Relaxed crystal structures

CaTeO3 (Pnma), relaxed in r2SCAN:
{"group": "Pnma", "cell": {"a": 6.426, "b": 8.252, "c": 5.681}, "sites": [["Ca", "4b", 0, 0, 0.5], ["Te", "4c", 0.0002, 0.25, 0.9853], ["O", "4c", 0.0729, 0.25, 0.3053], ["O", "8d", 0.1697, 0.0815, 0.8654]]}

CaWO4 (C2/m), relaxed in r2SCAN:
{"group": "C2/m", "cell": {"a": 11.034, "b": 10.061, "c": 7.492, "beta": 104.01}, "sites": [["Ca", "4g", 0.5, 0.1885, 0], ["Ca", "4i", 0.7882, 0.5, 0.634], ["W", "4h", 0.5, 0.249, 0.5], ["W", "4i", 0.7326, 0.5, 0.0988], ["O", "8j", 0.5434, 0.1543, 0.3203], ["O", "4i", 0.8543, 0.5, 0.9695], ["O", "8j", 0.6416, 0.3555, 1.0417], ["O", "4i", 0.8007, 0.5, 0.3378], ["O", "8j", 0.6285, 0.3494, 0.6034]]}

Ca2V2O7 (P41212), relaxed in r2SCAN:
{"group": "P4_12_12", "cell": {"a": 6.874, "c": 12.7}, "sites": [["Ca", "8b", 0.8763, 0.3575, 0.1383], ["V", "8b", 0.9015, 0.1589, 0.6202], ["O", "4a", 0.8081, 0.1919, 0.75], ["O", "8b", 0.0501, 0.9675, 0.6262], ["O", "8b", 0.0574, 0.3353, 0.5736], ["O", "8b", 0.7028, 0.131, 0.5439]]}

Ca3(AsO4)2 (P21/c), relaxed in r2SCAN:
{"group": "P2_1/c", "cell": {"a": 9.42, "b": 11.671, "c": 6.73, "beta": 98.22}, "sites": [["Ca", "4e", 0.9455, 0.1238, 0.8366], ["Ca", "4e", 0.7019, 0.1093, 0.3395], ["Ca", "4e", 0.3286, 0.1757, 0.1299], ["As", "4e", 0.0788, 0.1323, 0.4004], ["As", "4e", 0.5984, 0.1002, 0.8203], ["O", "4e", 0.0674, 0.0714, 0.1699], ["O", "4e", 0.4708, 0.1949, 0.867], ["O", "4e", 0.9262, 0.1907, 0.462], ["O", "4e", 0.7, 0.1691, 0.6691], ["O", "4e", 0.1819, 0.2487, 0.3686], ["O", "4e", 0.7216, 0.0633, 0.0178], ["O", "4e", 0.1489, 0.0471, 0.5876], ["O", "4e", 0.5291, 0.9741, 0.7253]]}

Ca3Bi2O6 (P21/c), relaxed in r2SCAN:
{"group": "P2_1/c", "cell": {"a": 9.428, "b": 12.18, "c": 6.769, "beta": 104.48}, "sites": [["Ca", "4e", 0.9747, 0.1343, 0.8691], ["Ca", "4e", 0.6731, 0.155, 0.4362], ["Ca", "4e", 0.3325, 0.1907, 0.1568], ["Bi", "4e", 0.1409, 0.0918, 0.4655], ["Bi", "4e", 0.6334, 0.0824, 0.9468], ["O", "4e", 0.1199, 0.0477, 0.1611], ["O", "4e", 0.4839, 0.2118, 0.9229], ["O", "4e", 0.9288, 0.1137, 0.502], ["O", "4e", 0.7353, 0.188, 0.7733], ["O", "4e", 0.1676, 0.2547, 0.363], ["O", "4e", 0.5139, 0.964, 0.7493]]}

Ca3As2O6 (P21/c), relaxed in r2SCAN:
{"group": "P2_1/c", "cell": {"a": 9.464, "b": 11.032, "c": 6.577, "beta": 99.05}, "sites": [["Ca", "4e", 0.9663, 0.147, 0.8742], ["Ca", "4e", 0.6665, 0.1153, 0.444], ["Ca", "4e", 0.3328, 0.1826, 0.1615], ["As", "4e", 0.1166, 0.1042, 0.4414], ["As", "4e", 0.6185, 0.1037, 0.915], ["O", "4e", 0.0828, 0.0573, 0.1824], ["O", "4e", 0.486, 0.2164, 0.9191], ["O", "4e", 0.9496, 0.149, 0.5028], ["O", "4e", 0.7258, 0.1937, 0.7772], ["O", "4e", 0.1816, 0.2509, 0.3853], ["O", "4e", 0.5508, 0.0008, 0.7153]]}

Ca3As2O6 (R-3), relaxed in r2SCAN:
{"group": "R-3", "cell": {"a": 5.476, "c": 17.736}, "sites": [["Ca", "3a", 0, 0, 0], ["Ca", "6c", 0, 0, 0.1939], ["As", "6c", 0, 0, 0.3866], ["O", "18f", 0.2644, 0.3427, 0.0945]]}

Ca3As2O6 (P21/c), relaxed in r2SCAN:
{"group": "P2_1/c", "cell": {"a": 9.65, "b": 11.25, "c": 6.405, "beta": 99.05}, "sites": [["Ca", "4e", 0.9839, 0.1404, 0.8535], ["Ca", "4e", 0.728, 0.1365, 0.3625], ["Ca", "4e", 0.3551, 0.1631, 0.0928], ["As", "4e", 0.1324, 0.1098, 0.4214], ["As", "4e", 0.5961, 0.1062, 0.7935], ["O", "4e", 0.0868, 0.0554, 0.1665], ["O", "4e", 0.5089, 0.2368, 0.8598], ["O", "4e", 0.9684, 0.1613, 0.4779], ["O", "4e", 0.7486, 0.1778, 0.7316], ["O", "4e", 0.2032, 0.2462, 0.3482], ["O", "4e", 0.653, 0.043, 0.0441]]}

Ca3As2O6 (P-1), relaxed in r2SCAN:
{"group": "P-1", "cell": {"a": 9.551, "b": 11.268, "c": 6.434, "alpha": 87.52, "beta": 99.86, "gamma": 97.46}, "sites": [["Ca", "2i", 0.9703, 0.1321, 0.8448], ["Ca", "2i", 1.0075, 0.3596, 0.3761], ["Ca", "2i", 0.7194, 0.1335, 0.3425], ["Ca", "2i", 0.7634, 0.3584, 0.8436], ["Ca", "2i", 0.3333, 0.1725, 0.0703], ["Ca", "2i", 0.3988, 0.3443, 0.5927], ["As", "2i", 0.1396, 0.1208, 0.4239], ["As", "2i", 0.1138, 0.3974, 0.92], ["As", "2i", 0.5847, 0.0958, 0.7866], ["As", "2i", 0.6073, 0.3871, 0.2736], ["O", "2i", 0.1059, 0.0682, 0.1626], ["O", "2i", -0.0092, 0.4363, 0.6976], ["O", "2i", 0.5189, 0.2268, 0.8594], ["O", "2i", 0.5113, 0.2485, 0.3373], ["O", "2i", 0.9698, 0.1514, 0.469], ["O", "2i", 0.9792, 0.3047, 1.0254], ["O", "2i", 0.7424, 0.1711, 0.7026], ["O", "2i", 0.7645, 0.3316, 0.2386], ["O", "2i", 0.2155, 0.2659, 0.3575], ["O", "2i", 0.2024, 0.2884, 0.8205], ["O", "2i", 0.6647, 0.0346, 0.0285], ["O", "2i", 0.6424, 0.4489, 0.5319]]}
